Relaxed structures from a DFT study of InMe2Cl adsorbed on bare Cu(111)

They can include metastable forms and reference structures, such as a clean host or a free molecule. Learned potentials proposed many of the starting structures, and made any amorphous part.

A slab (C2ClCu64H6In), relaxed in r2SCAN+rVV10 with the first 32 atoms held:
74
Lattice="10.07 0 0 -5.035 8.7209 0 0 0 27" pbc="T T F"
Cu 0 1.454 5
Cu 2.518 1.454 5
Cu 5.035 1.454 5
Cu 7.553 1.454 5
Cu -1.259 3.634 5
Cu 1.259 3.634 5
Cu 3.776 3.634 5
Cu 6.294 3.634 5
Cu -2.518 5.814 5
Cu 0 5.814 5
Cu 2.518 5.814 5
Cu 5.035 5.814 5
Cu -3.776 7.994 5
Cu -1.259 7.994 5
Cu 1.259 7.994 5
Cu 3.776 7.994 5
Cu 1.259 0.727 7.056
Cu 3.776 0.727 7.056
Cu 6.294 0.727 7.056
Cu 8.811 0.727 7.056
Cu 0 2.907 7.056
Cu 2.518 2.907 7.056
Cu 5.035 2.907 7.056
Cu 7.553 2.907 7.056
Cu -1.259 5.087 7.056
Cu 1.259 5.087 7.056
Cu 3.776 5.087 7.056
Cu 6.294 5.087 7.056
Cu -2.518 7.267 7.056
Cu 0 7.267 7.056
Cu 2.518 7.267 7.056
Cu 5.035 7.267 7.056
Cu 2.475 0.012 9.109
Cu 5.003 0.021 9.085
Cu 7.536 0.013 9.115
Cu 10.039 0.019 9.092
Cu 1.218 2.203 9.133
Cu 3.752 2.197 9.07
Cu 6.261 2.198 9.07
Cu 8.791 2.2 9.138
Cu -0.03 4.377 9.127
Cu 2.476 4.371 9.104
Cu 5.007 4.38 9.06
Cu 7.535 4.374 9.103
Cu -1.274 6.549 9.113
Cu 1.217 6.548 9.118
Cu 3.749 6.571 9.111
Cu 6.258 6.572 9.11
Cu 4.991 1.446 11.114
Cu 2.525 1.482 11.119
Cu 7.462 1.483 11.131
Cu 3.736 3.664 11.111
Cu 6.262 3.674 11.098
Cu 4.996 5.802 11.126
Cu -2.578 5.859 11.112
Cu 2.501 5.856 11.106
Cu -1.3 8.017 11.127
Cu 1.217 8.019 11.123
Cu -0.037 1.429 11.172
Cu -1.329 3.638 11.184
Cu 1.252 3.647 11.174
Cu -0.038 5.866 11.195
Cu -3.827 8.024 11.191
Cu 3.748 8.022 11.196
C -0.03 0.08 12.866
Cl -0.045 4.319 13.062
In 5.052 2.906 13.229
H -0.028 1.096 13.29
H -4.189 8.293 13.296
H 4.123 8.297 13.289
C 5.027 2.941 15.379
H 4.092 3.386 15.72
H 5.866 3.534 15.74
H 5.107 1.924 15.761

A slab (C2ClCu64H6In), relaxed in r2SCAN+rVV10 with the first 32 atoms held:
74
Lattice="10.07 0 0 -5.035 8.7209 0 0 0 27" pbc="T T F"
Cu 0 1.454 5
Cu 2.518 1.454 5
Cu 5.035 1.454 5
Cu 7.553 1.454 5
Cu -1.259 3.634 5
Cu 1.259 3.634 5
Cu 3.776 3.634 5
Cu 6.294 3.634 5
Cu -2.518 5.814 5
Cu 0 5.814 5
Cu 2.518 5.814 5
Cu 5.035 5.814 5
Cu -3.776 7.994 5
Cu -1.259 7.994 5
Cu 1.259 7.994 5
Cu 3.776 7.994 5
Cu 1.259 0.727 7.056
Cu 3.776 0.727 7.056
Cu 6.294 0.727 7.056
Cu 8.811 0.727 7.056
Cu 0 2.907 7.056
Cu 2.518 2.907 7.056
Cu 5.035 2.907 7.056
Cu 7.553 2.907 7.056
Cu -1.259 5.087 7.056
Cu 1.259 5.087 7.056
Cu 3.776 5.087 7.056
Cu 6.294 5.087 7.056
Cu -2.518 7.267 7.056
Cu 0 7.267 7.056
Cu 2.518 7.267 7.056
Cu 5.035 7.267 7.056
Cu 2.483 0.018 9.08
Cu 4.999 0.022 9.097
Cu 7.521 0.018 9.093
Cu 10.043 0.015 9.099
Cu 1.222 2.211 9.115
Cu 3.744 2.196 9.1
Cu 6.262 2.197 9.091
Cu 8.78 2.21 9.117
Cu -0.035 4.38 9.124
Cu 2.473 4.374 9.115
Cu 5.004 4.38 9.091
Cu 7.531 4.376 9.117
Cu -1.28 6.55 9.092
Cu 1.213 6.553 9.118
Cu 3.74 6.561 9.088
Cu 6.255 6.562 9.079
Cu -0.038 1.441 11.116
Cu 2.487 1.468 11.127
Cu 4.997 1.484 11.129
Cu 7.499 1.467 11.128
Cu 3.749 3.653 11.133
Cu 6.236 3.652 11.123
Cu 4.984 5.836 11.117
Cu -2.596 5.858 11.095
Cu 2.499 5.856 11.112
Cu -1.306 8.035 11.119
Cu 1.225 8.032 11.124
Cu 3.74 8.016 11.13
Cu -1.326 3.63 11.183
Cu 1.247 3.644 11.174
Cu -0.05 5.872 11.182
Cu -3.807 8.016 11.16
Cl -0.038 4.355 13.106
In -1.822 6.872 13.457
H 6.778 4.614 13.978
H 0.629 7.781 14.216
H 4.523 0.417 14.275
H 5.794 6.048 14.334
C 6.783 5.601 14.443
C -0.371 8.087 14.527
H -3.03 5.512 15.499
H -0.487 7.939 15.601

A slab (C2ClCu64H6In), relaxed in r2SCAN+rVV10 with the first 32 atoms held:
74
Lattice="10.07 0 0 -5.035 8.7209 0 0 0 27" pbc="T T F"
Cu 0 1.454 5
Cu 2.518 1.454 5
Cu 5.035 1.454 5
Cu 7.553 1.454 5
Cu -1.259 3.634 5
Cu 1.259 3.634 5
Cu 3.776 3.634 5
Cu 6.294 3.634 5
Cu -2.518 5.814 5
Cu 0 5.814 5
Cu 2.518 5.814 5
Cu 5.035 5.814 5
Cu -3.776 7.994 5
Cu -1.259 7.994 5
Cu 1.259 7.994 5
Cu 3.776 7.994 5
Cu 1.259 0.727 7.056
Cu 3.776 0.727 7.056
Cu 6.294 0.727 7.056
Cu 8.811 0.727 7.056
Cu 0 2.907 7.056
Cu 2.518 2.907 7.056
Cu 5.035 2.907 7.056
Cu 7.553 2.907 7.056
Cu -1.259 5.087 7.056
Cu 1.259 5.087 7.056
Cu 3.776 5.087 7.056
Cu 6.294 5.087 7.056
Cu -2.518 7.267 7.056
Cu 0 7.267 7.056
Cu 2.518 7.267 7.056
Cu 5.035 7.267 7.056
Cu 2.495 0.011 9.114
Cu 4.99 0.014 9.117
Cu 7.521 0.019 9.09
Cu 10.039 0.018 9.082
Cu 1.224 2.201 9.093
Cu 3.74 2.205 9.105
Cu 6.261 2.199 9.096
Cu 8.779 2.197 9.09
Cu -0.035 4.388 9.101
Cu 2.491 4.376 9.076
Cu 4.996 4.379 9.105
Cu 7.518 4.392 9.117
Cu -1.29 6.559 9.124
Cu 1.217 6.557 9.101
Cu 3.741 6.56 9.093
Cu 6.273 6.554 9.114
Cu -0.045 1.471 11.122
Cu 2.471 1.486 11.129
Cu 4.994 1.494 11.131
Cu 7.511 1.477 11.133
Cu -1.304 3.622 11.102
Cu 1.23 3.644 11.124
Cu 6.238 3.649 11.131
Cu 2.494 5.833 11.125
Cu 4.984 5.838 11.129
Cu -3.848 8.035 11.115
Cu 1.246 8.039 11.102
Cu 3.738 8.024 11.122
Cu 3.725 3.663 11.161
Cu -2.586 5.817 11.183
Cu -0.013 5.821 11.163
Cu -1.296 8.052 11.183
Cl -1.284 6.556 13.089
In 1.475 4.958 13.453
H -0.575 3.292 14.134
H 1.917 7.56 14.146
H 0.944 2.386 14.255
H 3.453 6.682 14.259
C 0.457 3.334 14.483
C 2.389 6.638 14.489
H 0.477 3.516 15.558
H 2.243 6.526 15.564

A slab (C2ClCu64H6In), relaxed in r2SCAN+rVV10 with the first 32 atoms held:
74
Lattice="10.07 0 0 -5.035 8.7209 0 0 0 27" pbc="T T F"
Cu 0 1.454 5
Cu 2.518 1.454 5
Cu 5.035 1.454 5
Cu 7.553 1.454 5
Cu -1.259 3.634 5
Cu 1.259 3.634 5
Cu 3.776 3.634 5
Cu 6.294 3.634 5
Cu -2.518 5.814 5
Cu 0 5.814 5
Cu 2.518 5.814 5
Cu 5.035 5.814 5
Cu -3.776 7.994 5
Cu -1.259 7.994 5
Cu 1.259 7.994 5
Cu 3.776 7.994 5
Cu 1.259 0.727 7.056
Cu 3.776 0.727 7.056
Cu 6.294 0.727 7.056
Cu 8.811 0.727 7.056
Cu 0 2.907 7.056
Cu 2.518 2.907 7.056
Cu 5.035 2.907 7.056
Cu 7.553 2.907 7.056
Cu -1.259 5.087 7.056
Cu 1.259 5.087 7.056
Cu 3.776 5.087 7.056
Cu 6.294 5.087 7.056
Cu -2.518 7.267 7.056
Cu 0 7.267 7.056
Cu 2.518 7.267 7.056
Cu 5.035 7.267 7.056
Cu 2.481 0.021 9.088
Cu 4.996 0.022 9.078
Cu 7.531 0.01 9.093
Cu 10.024 0.013 9.118
Cu 1.227 2.199 9.093
Cu 3.75 2.195 9.099
Cu 6.259 2.198 9.08
Cu 8.775 2.203 9.098
Cu -0.032 4.378 9.091
Cu 2.486 4.39 9.118
Cu 4.998 4.392 9.115
Cu 7.52 4.376 9.1
Cu -1.29 6.561 9.091
Cu 1.237 6.556 9.117
Cu 3.741 6.561 9.125
Cu 6.249 6.555 9.115
Cu -0.033 1.492 11.124
Cu 2.481 1.476 11.131
Cu 7.505 1.495 11.12
Cu 1.205 3.648 11.128
Cu 3.738 3.622 11.116
Cu 6.263 3.648 11.127
Cu -1.297 3.665 11.129
Cu -2.545 5.834 11.133
Cu -0.057 5.832 11.122
Cu -3.795 8.036 11.112
Cu -1.31 8.017 11.117
Cu 1.179 8.038 11.094
Cu 5.004 1.475 11.16
Cu 2.45 5.811 11.183
Cu 5.023 5.825 11.174
Cu 3.726 8.054 11.182
Cl 3.741 6.545 13.106
In 6.97 0.334 13.456
H 0.492 6.778 13.973
H -0.665 1.292 14.212
H 8.231 2.618 14.294
H -0.507 8.199 14.338
C 0.487 7.763 14.441
C 8.399 1.568 14.531
H 0.749 7.673 15.496
H 8.293 1.405 15.604

A slab (C2ClCu64H6In), relaxed in r2SCAN+rVV10 with the first 32 atoms held:
74
Lattice="10.07 0 0 -5.035 8.7209 0 0 0 27" pbc="T T F"
Cu 0 1.454 5
Cu 2.518 1.454 5
Cu 5.035 1.454 5
Cu 7.553 1.454 5
Cu -1.259 3.634 5
Cu 1.259 3.634 5
Cu 3.776 3.634 5
Cu 6.294 3.634 5
Cu -2.518 5.814 5
Cu 0 5.814 5
Cu 2.518 5.814 5
Cu 5.035 5.814 5
Cu -3.776 7.994 5
Cu -1.259 7.994 5
Cu 1.259 7.994 5
Cu 3.776 7.994 5
Cu 1.259 0.727 7.056
Cu 3.776 0.727 7.056
Cu 6.294 0.727 7.056
Cu 8.811 0.727 7.056
Cu 0 2.907 7.056
Cu 2.518 2.907 7.056
Cu 5.035 2.907 7.056
Cu 7.553 2.907 7.056
Cu -1.259 5.087 7.056
Cu 1.259 5.087 7.056
Cu 3.776 5.087 7.056
Cu 6.294 5.087 7.056
Cu -2.518 7.267 7.056
Cu 0 7.267 7.056
Cu 2.518 7.267 7.056
Cu 5.035 7.267 7.056
Cu 2.481 0.019 9.094
Cu 5.004 0.016 9.094
Cu 7.521 0.021 9.088
Cu 10.035 0.015 9.086
Cu 1.228 2.201 9.097
Cu 3.741 2.199 9.102
Cu 6.263 2.211 9.117
Cu 8.778 2.213 9.115
Cu -0.046 4.373 9.091
Cu 2.49 4.383 9.078
Cu 5.016 4.375 9.118
Cu 7.522 4.379 9.126
Cu 6.27 6.55 9.118
Cu -1.301 6.551 9.114
Cu 1.233 6.565 9.074
Cu 3.734 6.556 9.1
Cu 7.515 1.447 11.114
Cu -0.034 1.458 11.123
Cu 2.477 1.471 11.129
Cu 4.985 1.468 11.129
Cu 1.234 3.652 11.113
Cu 3.723 3.656 11.131
Cu -0.009 5.864 11.086
Cu 4.957 5.853 11.118
Cu -3.827 8.03 11.13
Cu -1.3 8.034 11.118
Cu 1.223 8.026 11.12
Cu 3.729 8.016 11.131
Cu -1.26 3.648 11.184
Cu 6.229 3.635 11.182
Cu 2.465 5.83 11.161
Cu -2.562 5.872 11.186
Cl 7.511 4.378 13.087
In 0.695 4.814 13.44
H -0.742 7.074 14.02
H 0.389 2.225 14.239
H 2.12 2.608 14.233
H 0.979 7.384 14.324
C 1.133 2.974 14.515
C 0.17 6.665 14.456
H 0.017 6.464 15.517
H 1.093 3.159 15.589

A slab (C2ClCu64H6In), relaxed in r2SCAN+rVV10 with the first 32 atoms held:
74
Lattice="10.07 0 0 -5.035 8.7209 0 0 0 27" pbc="T T F"
Cu 0 1.454 5
Cu 2.518 1.454 5
Cu 5.035 1.454 5
Cu 7.553 1.454 5
Cu -1.259 3.634 5
Cu 1.259 3.634 5
Cu 3.776 3.634 5
Cu 6.294 3.634 5
Cu -2.518 5.814 5
Cu 0 5.814 5
Cu 2.518 5.814 5
Cu 5.035 5.814 5
Cu -3.776 7.994 5
Cu -1.259 7.994 5
Cu 1.259 7.994 5
Cu 3.776 7.994 5
Cu 1.259 0.727 7.056
Cu 3.776 0.727 7.056
Cu 6.294 0.727 7.056
Cu 8.811 0.727 7.056
Cu 0 2.907 7.056
Cu 2.518 2.907 7.056
Cu 5.035 2.907 7.056
Cu 7.553 2.907 7.056
Cu -1.259 5.087 7.056
Cu 1.259 5.087 7.056
Cu 3.776 5.087 7.056
Cu 6.294 5.087 7.056
Cu -2.518 7.267 7.056
Cu 0 7.267 7.056
Cu 2.518 7.267 7.056
Cu 5.035 7.267 7.056
Cu 2.486 0.021 9.098
Cu 5.006 0.016 9.09
Cu 7.519 0.017 9.081
Cu 10.037 0.016 9.093
Cu 1.222 2.205 9.104
Cu 3.745 2.199 9.101
Cu 6.26 2.217 9.123
Cu 8.779 2.196 9.091
Cu -0.028 4.38 9.064
Cu 2.482 4.384 9.097
Cu 5.008 4.383 9.118
Cu 7.515 4.382 9.115
Cu 6.266 6.549 9.124
Cu -1.309 6.551 9.121
Cu 1.226 6.565 9.087
Cu 3.759 6.55 9.121
Cu -0.038 1.468 11.134
Cu 2.471 1.482 11.14
Cu 4.984 1.463 11.129
Cu 7.517 1.461 11.119
Cu -1.262 3.634 11.092
Cu 3.699 3.642 11.113
Cu -0.02 5.844 11.113
Cu 2.464 5.843 11.132
Cu -1.292 8.035 11.12
Cu 1.221 8.027 11.122
Cu 3.724 8.033 11.128
Cu -3.814 8.051 11.11
Cu 6.247 3.61 11.178
Cu 1.209 3.666 11.156
Cu -2.513 5.857 11.203
Cu 4.957 5.862 11.179
Cl 6.243 5.096 13.048
In -0.283 4.566 13.428
H 8.045 2.518 14.006
H -0.182 7.175 14.248
H -0.364 1.997 14.345
H 1.453 6.496 14.297
C -1.077 2.816 14.454
C 0.407 6.305 14.541
H -1.221 3.048 15.51
H 0.298 6.124 15.61

A slab (C2ClCu64H6In), relaxed in r2SCAN+rVV10 with the first 32 atoms held:
74
Lattice="10.07 0 0 -5.035 8.7209 0 0 0 27" pbc="T T F"
Cu 0 1.454 5
Cu 2.518 1.454 5
Cu 5.035 1.454 5
Cu 7.553 1.454 5
Cu -1.259 3.634 5
Cu 1.259 3.634 5
Cu 3.776 3.634 5
Cu 6.294 3.634 5
Cu -2.518 5.814 5
Cu 0 5.814 5
Cu 2.518 5.814 5
Cu 5.035 5.814 5
Cu -3.776 7.994 5
Cu -1.259 7.994 5
Cu 1.259 7.994 5
Cu 3.776 7.994 5
Cu 1.259 0.727 7.056
Cu 3.776 0.727 7.056
Cu 6.294 0.727 7.056
Cu 8.811 0.727 7.056
Cu 0 2.907 7.056
Cu 2.518 2.907 7.056
Cu 5.035 2.907 7.056
Cu 7.553 2.907 7.056
Cu -1.259 5.087 7.056
Cu 1.259 5.087 7.056
Cu 3.776 5.087 7.056
Cu 6.294 5.087 7.056
Cu -2.518 7.267 7.056
Cu 0 7.267 7.056
Cu 2.518 7.267 7.056
Cu 5.035 7.267 7.056
Cu 2.498 0.004 9.105
Cu 4.991 0.008 9.117
Cu 7.526 0.011 9.092
Cu 10.038 0.038 9.118
Cu 1.221 2.204 9.116
Cu 3.747 2.198 9.085
Cu 6.262 2.203 9.095
Cu 8.786 2.201 9.109
Cu -0.03 4.381 9.138
Cu 2.473 4.367 9.105
Cu 5.004 4.38 9.065
Cu 7.529 4.381 9.145
Cu 1.22 6.549 9.109
Cu 6.273 6.548 9.102
Cu -1.29 6.553 9.093
Cu 3.754 6.556 9.066
Cu 2.506 1.451 11.102
Cu 4.995 1.47 11.132
Cu 7.484 1.457 11.106
Cu 3.751 3.62 11.099
Cu 5.021 5.85 11.106
Cu 2.481 5.859 11.113
Cu -3.83 8.027 11.113
Cu 1.245 8.036 11.113
Cu 3.736 8.001 11.138
Cu -0.04 1.435 11.188
Cu -1.345 3.638 11.157
Cu 1.269 3.685 11.205
Cu 6.224 3.656 11.153
Cu -2.547 5.858 11.198
Cu -0.051 5.886 11.162
Cu -1.297 8.006 11.206
C -1.274 6.537 12.866
Cl -0.079 2.964 13.042
In 3.803 5.039 13.221
H -2.148 6.018 13.287
H -0.395 6.014 13.27
H -1.269 7.54 13.317
C 3.697 5.049 15.368
H 2.753 4.604 15.679
H 3.757 6.075 15.731
H 4.524 4.469 15.775

A slab (C2ClCu64H6In), relaxed in rev-vdW-DF2 with the first 32 atoms held:
74
Lattice="10.204 0 0 -5.102 8.8369 0 0 0 27.3591" pbc="T T F"
Cu 0 1.473 5.066
Cu 2.551 1.473 5.066
Cu 5.102 1.473 5.066
Cu 7.653 1.473 5.066
Cu -1.276 3.682 5.066
Cu 1.276 3.682 5.066
Cu 3.826 3.682 5.066
Cu 6.378 3.682 5.066
Cu -2.551 5.891 5.066
Cu 0 5.891 5.066
Cu 2.551 5.891 5.066
Cu 5.102 5.891 5.066
Cu -3.826 8.1 5.066
Cu -1.276 8.1 5.066
Cu 1.276 8.1 5.066
Cu 3.826 8.1 5.066
Cu 1.276 0.737 7.15
Cu 3.826 0.737 7.15
Cu 6.378 0.737 7.15
Cu 8.928 0.737 7.15
Cu 0 2.946 7.15
Cu 2.551 2.946 7.15
Cu 5.102 2.946 7.15
Cu 7.653 2.946 7.15
Cu -1.276 5.155 7.15
Cu 1.276 5.155 7.15
Cu 3.826 5.155 7.15
Cu 6.378 5.155 7.15
Cu -2.551 7.364 7.15
Cu 0 7.364 7.15
Cu 2.552 7.364 7.15
Cu 5.102 7.364 7.15
Cu 2.534 0.002 9.223
Cu 5.059 0.006 9.235
Cu 7.628 0.01 9.208
Cu 10.174 0.039 9.236
Cu 1.239 2.232 9.236
Cu 3.799 2.228 9.205
Cu 6.348 2.231 9.212
Cu 8.905 2.229 9.227
Cu 2.509 4.423 9.224
Cu 5.074 4.437 9.185
Cu -1.305 6.639 9.207
Cu 1.239 6.636 9.226
Cu 3.807 6.642 9.186
Cu 6.359 6.633 9.222
Cu -0.029 4.439 9.257
Cu 7.633 4.438 9.263
Cu 2.544 1.466 11.249
Cu 3.806 3.666 11.25
Cu -0.037 1.45 11.332
Cu 5.066 1.486 11.28
Cu 7.588 1.474 11.252
Cu -1.36 3.684 11.3
Cu 1.291 3.735 11.345
Cu 6.314 3.702 11.298
Cu -2.575 5.935 11.342
Cu 2.513 5.938 11.257
Cu 5.093 5.926 11.257
Cu -0.051 5.963 11.304
Cu -3.878 8.132 11.26
Cu 1.266 8.143 11.259
Cu 3.79 8.107 11.284
Cu -1.311 8.109 11.351
C -1.285 6.616 13.035
Cl -0.067 3.013 13.202
In 3.843 5.117 13.393
H -0.402 6.083 13.439
H -2.169 6.097 13.454
H -1.275 7.627 13.484
C 3.684 5.147 15.558
H 2.738 4.67 15.844
H 3.698 6.188 15.904
H 4.526 4.596 15.992

A slab (C2ClCu64H6In), relaxed in vdW-DF2 with the first 32 atoms held:
74
Lattice="10.6168 0 0 -5.3084 9.1944 0 0 0 28.4661" pbc="T T F"
Cu 0 1.533 5.271
Cu 2.655 1.533 5.271
Cu 5.308 1.533 5.271
Cu 7.963 1.533 5.271
Cu -1.327 3.831 5.271
Cu 1.327 3.831 5.271
Cu 3.981 3.831 5.271
Cu 6.636 3.831 5.271
Cu -2.655 6.13 5.271
Cu 0 6.13 5.271
Cu 2.655 6.13 5.271
Cu 5.308 6.13 5.271
Cu -3.981 8.428 5.271
Cu -1.327 8.428 5.271
Cu 1.327 8.428 5.271
Cu 3.981 8.428 5.271
Cu 1.327 0.766 7.439
Cu 3.981 0.766 7.439
Cu 6.636 0.766 7.439
Cu 9.289 0.766 7.439
Cu 0 3.065 7.439
Cu 2.655 3.065 7.439
Cu 5.308 3.065 7.439
Cu 7.963 3.065 7.439
Cu -1.327 5.363 7.439
Cu 1.327 5.363 7.439
Cu 3.981 5.363 7.439
Cu 6.636 5.363 7.439
Cu -2.655 7.662 7.439
Cu 0 7.662 7.439
Cu 2.655 7.662 7.439
Cu 5.308 7.662 7.439
Cu 5.289 4.611 9.536
Cu -0.016 0.043 9.609
Cu 2.632 0.002 9.568
Cu 5.285 0.006 9.577
Cu 7.943 0 9.575
Cu -1.331 2.32 9.611
Cu 1.291 2.325 9.617
Cu 3.965 2.32 9.574
Cu 6.61 2.322 9.574
Cu -2.655 4.602 9.61
Cu 2.611 4.595 9.617
Cu -1.325 6.896 9.603
Cu 1.285 6.893 9.616
Cu 3.964 6.893 9.568
Cu 6.613 6.899 9.57
Cu -0.023 4.639 9.681
Cu 2.671 1.51 11.695
Cu 5.287 1.542 11.748
Cu 7.907 1.515 11.696
Cu 3.955 3.81 11.728
Cu 6.614 3.824 11.735
Cu -2.698 6.152 11.717
Cu 2.659 6.155 11.726
Cu 5.295 6.181 11.729
Cu -3.983 8.422 11.727
Cu 3.948 8.418 11.719
Cu -1.36 8.472 11.718
Cu 1.319 8.476 11.71
Cu -0.026 1.433 11.794
Cu -1.419 3.858 11.776
Cu 1.37 3.879 11.796
Cu -0.02 6.253 11.997
Cl 0.008 2.953 13.713
In 5.242 4.647 13.957
C -0.067 6.514 14.024
H -0.17 7.555 14.325
H -0.911 5.926 14.383
H 0.867 6.1 14.402
C 5.274 4.657 16.193
H 5.074 3.646 16.544
H 6.258 4.988 16.518
H 4.504 5.342 16.544

The free adsorbate (C2ClH6In), relaxed in rev-vdW-DF2:
10
C2ClH6In
In -0.149 0.319 0.115
C -0.537 -1.194 1.598
H -1.607 -1.17 1.836
H 0.031 -0.94 2.502
H -0.25 -2.19 1.246
C 0.781 0.637 -1.801
H 0.022 1.035 -2.485
H 1.57 1.388 -1.675
H 1.205 -0.288 -2.207
Cl -1.068 2.402 0.872

The free adsorbate (C2ClH6In), relaxed in vdW-DF2:
10
C2ClH6In
In -0.153 0.32 0.114
C -0.54 -1.222 1.643
H -1.608 -1.223 1.849
H 0.002 -0.935 2.543
H -0.214 -2.201 1.3
C 0.799 0.653 -1.848
H 0.067 1.136 -2.492
H 1.644 1.322 -1.694
H 1.133 -0.285 -2.283
Cl -1.13 2.436 0.867
